Relaxed structures from a DFT study of C2H2 adsorbed on Al-terminated Al3Ti(110)

They can include metastable forms and reference structures, such as a clean host or a free molecule. Learned potentials proposed many of the starting structures, and made any amorphous part.

A slab (Al66C2H2Ti18), relaxed in rev-vdW-DF2 with the first 48 atoms held:
88
Lattice="10.842 0 0 -2.7105 12.9145 0 0 0 22.5" pbc="T T F"
Al 1.355 2.152 6
Al 4.066 2.152 6
Al 6.776 2.152 6
Al 9.487 2.152 6
Al -1.355 6.457 6
Al 1.355 6.457 6
Al 4.066 6.457 6
Al 6.776 6.457 6
Al -1.355 10.762 6
Al 1.355 10.762 6
Al 4.066 10.762 6
Al 6.776 10.762 6
Al 0 0 7.355
Ti 2.711 0 7.355
Al 5.421 0 7.355
Ti 8.132 0 7.355
Ti 0 4.305 7.355
Al 2.71 4.305 7.355
Ti 5.421 4.305 7.355
Al 8.132 4.305 7.355
Al 0 8.61 7.355
Ti 2.711 8.61 7.355
Al 5.421 8.61 7.355
Ti 8.131 8.61 7.355
Al 1.355 2.152 8.71
Al 4.066 2.152 8.71
Al 6.776 2.152 8.71
Al 9.487 2.152 8.71
Al -1.355 6.457 8.71
Al 1.355 6.457 8.71
Al 4.066 6.457 8.71
Al 6.776 6.457 8.71
Al -1.355 10.762 8.71
Al 1.355 10.762 8.71
Al 4.066 10.762 8.71
Al 6.776 10.762 8.71
Ti 0 0 10.066
Al 2.711 0 10.066
Ti 5.421 0 10.066
Al 8.132 0 10.066
Al 0 4.305 10.066
Ti 2.71 4.305 10.066
Al 5.421 4.305 10.066
Ti 8.132 4.305 10.066
Ti 0 8.61 10.066
Al 2.711 8.61 10.066
Ti 5.421 8.61 10.066
Al 8.131 8.61 10.066
Al 1.355 2.155 11.405
Al 4.07 2.151 11.391
Al 9.481 2.158 11.396
Al 9.482 6.449 11.412
Al 1.355 6.459 11.415
Al 4.069 6.464 11.413
Al 6.774 6.457 11.41
Al -1.355 10.76 11.402
Al 1.36 10.763 11.393
Al 6.77 10.755 11.395
Al 6.793 2.145 11.453
Al 4.083 10.771 11.454
Ti 2.72 0 12.735
Al 0.074 0.001 12.821
Ti 8.191 0 12.828
Ti 0 4.282 12.803
Ti 5.427 4.275 12.81
Ti 2.717 8.645 12.814
Ti 8.132 8.628 12.8
Al 2.674 12.912 12.792
Al 8.13 4.218 13.04
Al 2.716 4.318 12.984
Al 0.001 8.597 12.984
Al 5.421 8.695 13.04
Al 4.031 2.128 14.042
Al 9.569 2.071 14.038
Al 1.32 10.789 14.047
Al 6.858 10.843 14.037
Al 1.383 2.132 14.065
Al 9.478 6.448 14.061
Al 1.358 6.458 14.073
Al 4.079 6.467 14.064
Al 6.778 6.456 14.052
Al -1.328 10.782 14.059
Al 6.678 2.061 14.174
Al 3.97 10.855 14.177
C 8.053 0.758 14.947
C 5.345 12.161 14.948
H 8.487 1.16 15.886
H 5.784 11.761 15.885

A slab (Al66C2H2Ti18), relaxed in rev-vdW-DF2 with the first 48 atoms held:
88
Lattice="10.842 0 0 -2.7105 12.9145 0 0 0 22.5" pbc="T T F"
Al 1.355 2.152 6
Al 4.066 2.152 6
Al 6.776 2.152 6
Al 9.487 2.152 6
Al -1.355 6.457 6
Al 1.355 6.457 6
Al 4.066 6.457 6
Al 6.776 6.457 6
Al -1.355 10.762 6
Al 1.355 10.762 6
Al 4.066 10.762 6
Al 6.776 10.762 6
Al 0 0 7.355
Ti 2.711 0 7.355
Al 5.421 0 7.355
Ti 8.132 0 7.355
Ti 0 4.305 7.355
Al 2.71 4.305 7.355
Ti 5.421 4.305 7.355
Al 8.132 4.305 7.355
Al 0 8.61 7.355
Ti 2.711 8.61 7.355
Al 5.421 8.61 7.355
Ti 8.131 8.61 7.355
Al 1.355 2.152 8.71
Al 4.066 2.152 8.71
Al 6.776 2.152 8.71
Al 9.487 2.152 8.71
Al -1.355 6.457 8.71
Al 1.355 6.457 8.71
Al 4.066 6.457 8.71
Al 6.776 6.457 8.71
Al -1.355 10.762 8.71
Al 1.355 10.762 8.71
Al 4.066 10.762 8.71
Al 6.776 10.762 8.71
Ti 0 0 10.066
Al 2.711 0 10.066
Ti 5.421 0 10.066
Al 8.132 0 10.066
Al 0 4.305 10.066
Ti 2.71 4.305 10.066
Al 5.421 4.305 10.066
Ti 8.132 4.305 10.066
Ti 0 8.61 10.066
Al 2.711 8.61 10.066
Ti 5.421 8.61 10.066
Al 8.131 8.61 10.066
Al 4.077 2.149 11.411
Al 6.785 2.139 11.389
Al 1.361 2.158 11.404
Al -1.342 6.466 11.402
Al 1.363 6.464 11.405
Al 4.076 6.457 11.409
Al 6.785 6.456 11.407
Al 4.07 10.747 11.405
Al -1.353 10.753 11.397
Al 1.354 10.76 11.408
Al 6.784 10.77 11.415
Al 9.471 2.189 11.454
Ti 0.039 4.32 12.775
Ti 5.458 4.285 12.79
Ti 2.704 8.603 12.781
Ti 8.13 8.608 12.793
Ti -0.007 12.912 12.783
Al 0.022 0.092 12.899
Al 2.756 4.343 12.936
Al 8.145 4.363 12.867
Al 5.407 8.563 12.947
Al 2.695 12.861 12.919
Ti 5.428 12.896 12.858
Al -0.005 8.614 12.964
Al 1.47 2.208 14.049
Al 6.812 2.161 14.001
Al -1.374 10.78 14.037
Al 4.117 2.128 14.056
Al 4.083 6.449 14.074
Al -1.339 6.457 14.063
Al 1.372 6.467 14.058
Al 6.784 6.457 14.073
Al 1.331 10.747 14.07
Al 4.026 10.691 14.057
Al 6.731 10.706 14.06
Al 9.665 2.526 14.279
C 9.518 0.355 14.512
C 8.32 1.138 14.895
H 7.405 12.886 15.353
H 7.94 0.91 15.903

A slab (Al66C2H2Ti18), relaxed in rev-vdW-DF2 with the first 48 atoms held:
88
Lattice="10.842 0 0 -2.7105 12.9145 0 0 0 22.5" pbc="T T F"
Al 1.355 2.152 6
Al 4.066 2.152 6
Al 6.776 2.152 6
Al 9.487 2.152 6
Al -1.355 6.457 6
Al 1.355 6.457 6
Al 4.066 6.457 6
Al 6.776 6.457 6
Al -1.355 10.762 6
Al 1.355 10.762 6
Al 4.066 10.762 6
Al 6.776 10.762 6
Al 0 0 7.355
Ti 2.711 0 7.355
Al 5.421 0 7.355
Ti 8.132 0 7.355
Ti 0 4.305 7.355
Al 2.71 4.305 7.355
Ti 5.421 4.305 7.355
Al 8.132 4.305 7.355
Al 0 8.61 7.355
Ti 2.711 8.61 7.355
Al 5.421 8.61 7.355
Ti 8.131 8.61 7.355
Al 1.355 2.152 8.71
Al 4.066 2.152 8.71
Al 6.776 2.152 8.71
Al 9.487 2.152 8.71
Al -1.355 6.457 8.71
Al 1.355 6.457 8.71
Al 4.066 6.457 8.71
Al 6.776 6.457 8.71
Al -1.355 10.762 8.71
Al 1.355 10.762 8.71
Al 4.066 10.762 8.71
Al 6.776 10.762 8.71
Ti 0 0 10.066
Al 2.711 0 10.066
Ti 5.421 0 10.066
Al 8.132 0 10.066
Al 0 4.305 10.066
Ti 2.71 4.305 10.066
Al 5.421 4.305 10.066
Ti 8.132 4.305 10.066
Ti 0 8.61 10.066
Al 2.711 8.61 10.066
Ti 5.421 8.61 10.066
Al 8.131 8.61 10.066
Al 1.344 2.149 11.409
Al 9.48 2.135 11.389
Al 4.06 2.16 11.406
Al 1.345 6.459 11.408
Al 4.052 6.459 11.401
Al 6.763 6.463 11.403
Al 9.482 6.46 11.41
Al 6.771 10.746 11.403
Al -1.357 10.761 11.409
Al 1.352 10.753 11.399
Al 4.059 10.77 11.413
Al 6.793 2.189 11.454
Ti 2.717 0 12.781
Ti -0.039 4.285 12.786
Ti 5.379 4.32 12.777
Ti 2.709 8.62 12.787
Ti 8.139 8.593 12.787
Al 5.397 0.09 12.898
Al 2.66 4.341 12.936
Al 8.119 4.366 12.868
Al 5.433 8.567 12.941
Al -2.695 12.864 12.923
Ti 5.414 12.893 12.857
Al 0.006 8.609 12.972
Al 3.948 2.208 14.05
Al 9.445 2.163 14
Al 1.369 10.779 14.037
Al 1.301 2.129 14.057
Al 6.763 6.444 14.07
Al 1.331 6.461 14.067
Al 4.042 6.466 14.06
Al 9.482 6.457 14.071
Al -1.332 10.744 14.069
Al 4.11 10.71 14.059
Al 6.817 10.692 14.057
Al 6.594 2.524 14.279
C 6.74 0.355 14.512
C 7.939 1.137 14.894
H 3.434 12.884 15.353
H 8.319 0.91 15.902

A slab (Al66C2H2Ti18), relaxed in rev-vdW-DF2 with the first 48 atoms held:
88
Lattice="10.842 0 0 -2.7105 12.9145 0 0 0 22.5" pbc="T T F"
Al 1.355 2.152 6
Al 4.066 2.152 6
Al 6.776 2.152 6
Al 9.487 2.152 6
Al -1.355 6.457 6
Al 1.355 6.457 6
Al 4.066 6.457 6
Al 6.776 6.457 6
Al -1.355 10.762 6
Al 1.355 10.762 6
Al 4.066 10.762 6
Al 6.776 10.762 6
Al 0 0 7.355
Ti 2.711 0 7.355
Al 5.421 0 7.355
Ti 8.132 0 7.355
Ti 0 4.305 7.355
Al 2.71 4.305 7.355
Ti 5.421 4.305 7.355
Al 8.132 4.305 7.355
Al 0 8.61 7.355
Ti 2.711 8.61 7.355
Al 5.421 8.61 7.355
Ti 8.131 8.61 7.355
Al 1.355 2.152 8.71
Al 4.066 2.152 8.71
Al 6.776 2.152 8.71
Al 9.487 2.152 8.71
Al -1.355 6.457 8.71
Al 1.355 6.457 8.71
Al 4.066 6.457 8.71
Al 6.776 6.457 8.71
Al -1.355 10.762 8.71
Al 1.355 10.762 8.71
Al 4.066 10.762 8.71
Al 6.776 10.762 8.71
Ti 0 0 10.066
Al 2.711 0 10.066
Ti 5.421 0 10.066
Al 8.132 0 10.066
Al 0 4.305 10.066
Ti 2.71 4.305 10.066
Al 5.421 4.305 10.066
Ti 8.132 4.305 10.066
Ti 0 8.61 10.066
Al 2.711 8.61 10.066
Ti 5.421 8.61 10.066
Al 8.131 8.61 10.066
Al 1.353 2.152 11.379
Al 9.488 2.151 11.38
Al 1.359 6.453 11.406
Al 4.067 6.458 11.402
Al 6.774 6.457 11.404
Al 9.482 6.455 11.407
Al -1.355 10.758 11.407
Al 1.357 10.764 11.404
Al 4.062 10.761 11.404
Al 6.774 10.756 11.406
Al 4.072 2.167 11.456
Al 6.769 2.167 11.457
Ti 2.69 0 12.769
Ti -0.002 4.309 12.772
Ti 2.706 8.618 12.784
Ti 8.131 8.608 12.782
Ti 5.437 12.912 12.77
Al 5.419 0.054 12.937
Al 2.69 4.322 12.898
Ti 5.419 4.272 12.903
Al 8.147 4.322 12.897
Al 8.129 12.893 12.939
Al -0.003 8.63 12.971
Al 5.419 8.631 12.954
Al 1.289 2.143 14.02
Al 9.546 2.145 14.02
Al 4.052 6.485 14.05
Al -1.355 6.475 14.063
Al 1.351 6.478 14.062
Al 6.783 6.483 14.05
Al -1.358 10.771 14.064
Al 1.35 10.781 14.056
Al 4.064 10.778 14.058
Al 6.775 10.768 14.065
Al 3.883 1.982 14.179
Al 6.953 1.981 14.179
C 4.723 3.447 15.175
C 6.112 3.444 15.176
H 4.153 4.136 15.82
H 6.683 4.132 15.822
